Relaxed structures: amorphous Ge40As6Te54

A learned potential made each cell by melting and quenching, and DFT then relaxed it at 0 K.

A cell of the glass, with its volume free (6 As, 40 Ge and 54 Te atoms), relaxed in r2SCAN+rVV10:
100
Lattice="14.5184 0 0 0 14.5184 0 0 0 14.5184" pbc="T T T"
Ge 0.379 7.974 0.153
As 7.13 12.74 0.302
Te 2.037 10.13 0.524
Te 7.764 0.773 0.654
Te 1.324 14.036 0.675
Te 11.493 2.5 0.919
Ge 2.093 1.93 1.255
Te 12.473 8.239 1.343
Te 12.45 12.138 1.307
As 0.386 5.086 1.408
Ge 9.898 5.592 1.415
Te 8.814 11.156 1.61
Te 2.921 5.773 1.727
Te 4.659 2.347 1.809
Te 7.591 4.239 1.821
Te 5.437 8.122 2.031
Te 5.115 12.444 2.018
Ge 9.857 0.944 2.175
Ge 14.46 13.122 2.712
Ge 11.14 13.545 3.07
Te 0.678 3.064 3.186
Ge 3.211 9.275 3.188
Ge 5.062 0.202 3.315
Te 9.227 7.671 3.39
Ge 12.386 10.131 3.477
Te 11.489 4.528 3.59
As 7.846 12.054 3.876
Ge 14.172 6.54 4.122
Te 13.155 0.344 4.174
Ge 6.727 7.929 4.212
Te 0.493 10.987 4.155
Ge 3.365 2.992 4.426
Ge 8.171 4.212 4.423
Te 9.373 1.706 4.695
Te 2.318 7.153 4.819
Te 2.98 0.336 4.88
Ge 6.885 0.7 5.037
Te 10.234 12.147 5.076
Ge 10.671 6.393 5.225
Ge 6.86 10.16 5.16
Te 4.288 10.764 5.369
Te 12.586 8.135 5.732
Te 5.985 3.006 5.833
Ge 14.508 5.262 6.307
Te 5.596 6.721 6.343
Te 12.498 3.629 6.742
Ge 13.636 12.693 6.798
Te 6.718 13.226 6.821
Te 2.29 4.004 6.869
Ge 3.312 8.552 7.002
Te 8.487 9.687 7.176
Te 9.526 5.536 7.502
Te 0.96 1.759 7.87
Te 0.599 9.452 7.917
Ge 7.64 7.32 7.969
Te 1.61 12.584 8.036
Te 12.233 0.223 8.087
Te 12.375 10.688 8.224
Ge 0.33 6.794 8.336
Te 8.413 1.923 8.555
Ge 8.289 13.82 8.876
Te 4.367 0.391 8.976
Ge 13.139 2.85 9.241
Te 4.977 10.435 9.152
As 10.163 12.057 9.162
Te 5.047 3.922 9.452
Te 2.677 6.767 9.581
Te 13.052 5.656 9.949
Ge 10.509 2.849 10.198
Te 10.607 8.26 10.228
As 6.667 7.089 10.305
Ge 11.662 13.607 10.336
Ge 2.256 1.551 10.382
Ge 4.771 12.729 10.416
Ge 1.232 13.674 10.439
Ge 6.247 1.674 10.594
Ge 2.152 9.289 10.641
Ge 9.188 10.43 10.829
Ge 6.755 9.509 10.905
Te 7.172 13.253 11.313
Ge 8.83 6.722 11.473
Te 13.666 12.623 11.684
Ge 4.245 3.931 11.896
Te 10.43 0.777 11.956
Te 14.285 8.628 12.093
Te 9.399 4.293 12.181
Te 2.862 12.429 12.155
As 2.032 5.084 12.343
Te 14.064 2.377 12.402
Ge 13.977 5.943 12.426
Te 4.242 1.522 12.843
Ge 3.297 8.951 12.964
Te 10.374 11.256 13.012
Te 5.76 5.535 13.277
Ge 11.241 8.657 13.283
Te 5.666 10.055 13.262
Ge 12.623 0.531 13.756
Ge 3.397 6.58 13.783
Te 8.677 7.751 13.868
Ge 1.194 3.526 14.084

A cell of the glass, with its volume free (6 As, 40 Ge and 54 Te atoms), relaxed in r2SCAN+rVV10:
100
Lattice="14.6281 0 0 0 14.6281 0 0 0 14.6281" pbc="T T T"
Ge 8.799 6.28 0.068
Ge 5.722 10.918 0.348
Te 5.521 13.599 0.266
Ge 6.674 2.54 0.428
Te 12.014 10.243 0.413
Te 0.611 1.998 0.488
Te 13.289 13.42 0.503
Te 6.334 6.849 0.599
Ge 1.738 10.343 0.628
Te 0.206 8.213 1.222
Te 7.908 10.414 1.794
Ge 0.646 12.288 1.782
Ge 10.707 3.787 1.943
Te 3.902 9.715 1.864
Te 10.545 0.956 2.001
Ge 6.437 4.485 2.015
Te 10.481 6.966 1.962
Te 2.714 5.642 2.128
Te 2.431 14.143 2.272
Ge 7.059 13.517 2.807
Ge 14.499 2.985 3.524
Te 12.835 0.693 3.625
Te 8.494 4.187 3.622
Ge 4.813 5.438 3.6
Te 5.832 1.306 3.777
Ge 14.591 8.892 3.773
Ge 14.431 11.355 3.916
Te 5.806 7.781 4.24
Te 11.96 11.907 4.331
Te 5.254 11.997 4.304
Te 12.182 4.297 4.54
Ge 1.584 5.184 4.583
Ge 8.326 6.883 4.63
Ge 2.179 14.392 4.877
Ge 8.626 1.525 4.979
Te 12.483 7.984 4.993
Te 8.921 13.455 5.133
Te 1.995 7.933 5.185
Te 8.845 9.729 5.33
Ge 4.621 14.299 5.404
Ge 11.24 2.001 5.475
Te 3.982 4.213 5.786
Te 0.836 1.752 5.858
Te 1.368 12.076 5.89
Ge 11.499 10.159 6.381
Ge 7.06 11.939 6.501
As 7.318 6.151 6.851
As 10.878 5.97 6.988
Ge 13.483 13.448 7.035
Ge 0.351 8.106 7.399
Ge 4.196 9.968 7.389
Te 7.932 2.259 7.473
Ge 4.774 6.333 7.465
Ge 8.119 8.38 7.518
Te 0.406 5.355 7.851
Te 5.654 14.093 7.858
Ge 8.939 4.678 7.951
Te 12.222 2.187 8.118
Te 10.648 13.53 8.152
Ge 12.534 4.793 8.394
Te 13.516 11.038 8.385
Te 10.417 7.922 8.733
Ge 6.303 9.449 8.795
Te 3.785 12.251 8.846
Te 2.389 8.855 9.09
Te 0.321 14.471 9.179
Te 3.885 2.255 9.505
Ge 9.867 1.585 9.64
Te 7.96 11.265 9.6
Te 5.206 4.783 9.655
As 11.679 12.05 10.043
Ge 1.907 5.79 10.387
Te 9.148 4.252 10.501
Te 6.657 7.524 10.538
Ge 13.169 13.868 10.914
Te 12.028 5.464 11.002
Te 1.322 3.051 11.163
Te 14.37 6.975 11.505
Te 7.414 0.834 11.698
Ge 4.707 1.041 11.839
As 4.104 9.307 11.752
Ge 6.559 12.05 11.77
Te 11.644 1.106 12.03
Te 14.479 10.41 12.018
Ge 13.326 3.257 12.061
Ge 5.523 5.858 12.634
Te 9.1 12.487 12.822
Ge 14.415 12.898 12.795
Te 3.15 7.116 12.929
Te 9.625 8.06 12.86
As 6.263 9.711 12.918
Ge 2.302 10.715 12.883
Te 2.357 13.363 12.977
Te 4.588 3.299 13.465
Ge 1.791 4.067 13.843
Te 8.978 3.717 14.038
Ge 7.985 0.013 14.241
As 11.901 7.707 14.43
Ge 9.504 10.396 14.356
Te 13.4 4.066 14.619

A cell of the glass, with its volume free (6 As, 40 Ge and 54 Te atoms), relaxed in r2SCAN+rVV10:
100
Lattice="14.6441 0 0 0 14.6441 0 0 0 14.6441" pbc="T T T"
Te 3.593 0.449 0.143
Te 5.207 4.149 0.084
Te 8.902 11.764 0.081
Te 1.584 8.804 0.243
Ge 9.983 9.231 0.314
Ge 6.312 0.016 0.456
Te 11.455 0.02 0.489
Ge 3.491 6.507 0.473
Ge 14.476 6.915 0.663
Ge 13.234 1.968 0.859
Te 0.586 12.223 1.241
Te 11.626 3.918 1.615
Ge 6.803 12.435 1.553
Te 1.225 4.904 1.686
Te 8.499 5.89 1.781
Te 12.501 7.854 2.042
Te 7.61 1.55 2.128
Te 4.482 11.276 2.083
Ge 6.092 5.08 2.301
Ge 2.839 13.551 2.317
Te 0.411 1.205 2.639
As 1.499 10.11 2.571
Te 4.778 7.314 2.863
Ge 11.106 13.825 3.061
Ge 13.795 13.565 3.209
Te 8.515 9.308 3.261
Ge 12.712 5.632 3.415
As 7.846 13.105 3.713
Te 3.559 2.972 3.844
Te 10.65 1.621 4.16
As 6.051 3.58 4.29
Ge 0.479 5.641 4.305
Ge 14.305 9.966 4.313
Ge 8.272 6.896 4.357
Te 11.729 10.334 4.351
Te 5.656 14.214 4.512
Ge 3.32 6.155 4.823
Ge 4.136 11.998 4.97
Te 0.732 12.294 5.023
Te 10.689 5.642 5.124
Ge 7.871 11.031 5.096
Te 14.235 3.258 5.442
Te 2.862 8.641 5.928
Te 5.679 5.576 6.222
Te 0.102 8.204 6.215
Te 5.676 10.197 6.199
Ge 4.142 2.131 6.445
Ge 10.687 0.648 6.568
Ge 11.558 7.706 6.745
Ge 11.659 11.518 6.715
Te 12.819 13.86 6.664
Te 1.862 0.638 6.766
Ge 9.222 11.613 7.136
Ge 3.683 13.316 7.308
Te 8.915 7.697 7.517
Te 8.667 14.113 7.729
Ge 13.334 3.866 7.794
Te 3.529 4.438 7.903
Ge 11.329 2.385 8.203
Te 9.11 3.644 8.476
Te 13.061 10.306 8.586
Te 5.171 0.334 8.946
Te 12.515 6.122 8.925
Te 1.969 12.003 8.905
Ge 9.138 9.848 8.964
Ge 1.217 0.939 9.335
Te 6.342 11.828 9.486
Te 0.695 3.505 9.588
Te 3.918 8.565 9.56
Ge 5.397 3.373 9.769
As 14.012 14.023 9.938
Ge 9.897 5.769 9.999
Ge 1.308 7.492 10.023
Ge 3.956 11.105 10.342
Ge 11.132 10.014 10.397
Te 11.927 1.051 10.477
Ge 3.281 0.6 10.675
As 7.395 9.673 10.687
Te 6.513 5.691 10.812
Te 10.258 12.394 11.13
Te 0.521 9.701 11.327
Ge 12.865 3.507 11.459
Ge 4.613 7.222 11.715
Te 3.69 2.873 11.791
As 7.828 11.807 11.967
Te 2.351 6.09 12.212
Ge 12.785 9.013 12.163
Te 10.204 4.022 12.272
Te 0.086 13.455 12.477
Te 9.37 7.984 12.588
Ge 2.706 13.743 12.587
Te 7.58 0.595 12.911
Te 13.4 6.444 12.871
Te 3.944 11.462 12.929
Te 14.561 2.733 13.41
Ge 7.282 6.126 13.683
Te 5.576 8.325 13.877
Ge 10.904 5.982 14.026
Te 12.302 10.531 14.197
Ge 9.25 1.971 14.591

A cell of the glass, with its volume free (6 As, 40 Ge and 54 Te atoms), relaxed in r2SCAN+rVV10:
100
Lattice="14.5432 0 0 0 14.5432 0 0 0 14.5432" pbc="T T T"
Te 3.187 5.068 0.149
Ge 11.89 5.561 0.068
As 8.432 0.269 0.17
Te 3.386 0.87 0.241
Te 7.231 7.753 0.246
Te 5.247 11.524 0.368
Ge 9.781 8.669 0.678
Te 1.724 10.609 1.032
Te 6.716 3.719 1.202
Te 14.244 6.678 1.239
Ge 7.996 12.508 1.372
Ge 14.196 2.191 1.66
Te 12.242 10.307 2
Te 14.245 14.046 1.979
Te 10.299 6.339 2.129
As 8.095 1.701 2.225
Ge 4.013 3.479 2.162
Te 11.818 3.069 2.282
Te 3.236 7.845 2.252
Ge 5.792 8.951 2.467
Ge 2.195 0.096 2.968
Te 6.261 0 3.14
Ge 0.047 11.197 3.118
Te 10.127 13.373 3.062
Ge 12.557 7.486 3.251
Te 1.395 2.647 3.53
Ge 3.934 5.662 3.55
Te 8.582 9.61 3.589
Te 6.376 6.605 3.955
Ge 10.903 11.022 4.214
Te 13.508 5.068 4.273
Te 4.815 11.136 4.256
Te 0.975 9.24 4.807
Ge 8.147 13.695 4.835
Ge 7.296 11.313 5.132
Te 9.197 5.031 5.49
Te 12.968 12.605 5.482
Te 1.416 13.555 5.543
Te 4.5 2.464 5.703
Te 2.59 6.027 5.702
Te 11.18 1.63 6.215
Ge 2.947 10.783 6.317
Ge 8.525 1.107 6.485
Ge 6.375 7.39 6.512
Te 11.505 8.863 6.539
Ge 13.793 10.331 6.549
Ge 8.918 7.512 6.601
Ge 3.396 0.372 6.804
Ge 13.402 4.846 6.833
Ge 11.001 4.102 7.115
Te 0.375 2.729 7.234
Te 5.325 13.167 7.193
Ge 3.242 4.118 7.463
Te 7.812 10.51 7.603
Ge 7.563 3.463 7.72
Te 4.322 8.746 7.688
Ge 10.256 11.748 7.775
Te 0.165 6.833 7.962
Te 5.751 5.422 8.12
Ge 0.622 13.361 8.196
Te 0.595 10.77 8.792
Te 8.991 14.234 8.752
Te 12.823 14.303 9.009
As 9.036 7.031 9.101
Ge 11.174 8.292 9.164
Ge 6.38 14.377 9.305
Te 2.492 0.349 9.366
Te 9.621 4.48 9.403
Ge 5.412 10.679 9.439
Te 5.991 2.343 9.828
Ge 0.3 2.272 9.917
Ge 13.131 6.954 10.027
Te 10.775 10.631 10.211
Te 2.447 3.977 10.917
Te 12.905 4.467 10.884
Te 6.906 8.953 11.049
Ge 4.906 6.973 11.076
Te 3.061 10.274 11.341
As 13.312 14.083 11.594
Te 0.424 7.85 11.654
Te 6.333 13.224 11.689
Te 10.71 14.4 11.863
Te 6.876 5.325 12.02
Ge 8.091 1.539 12.436
Ge 0.453 5.081 12.561
Te 13.442 11.647 12.71
Ge 4.059 12.31 12.685
As 2.222 13.955 12.927
Ge 3.652 3.047 13.144
Ge 6.161 3.063 13.086
Te 11.205 7.788 13.057
Te 9.744 3.675 13.23
Te 3.654 8.224 13.2
Ge 6.974 10.028 13.489
Te 14.116 2.292 13.556
Te 9.317 11.193 13.817
Ge 13.65 8.721 13.994
Ge 11.505 2.192 14.362
Ge 0.684 12.616 14.35
As 10.869 14.368 14.483
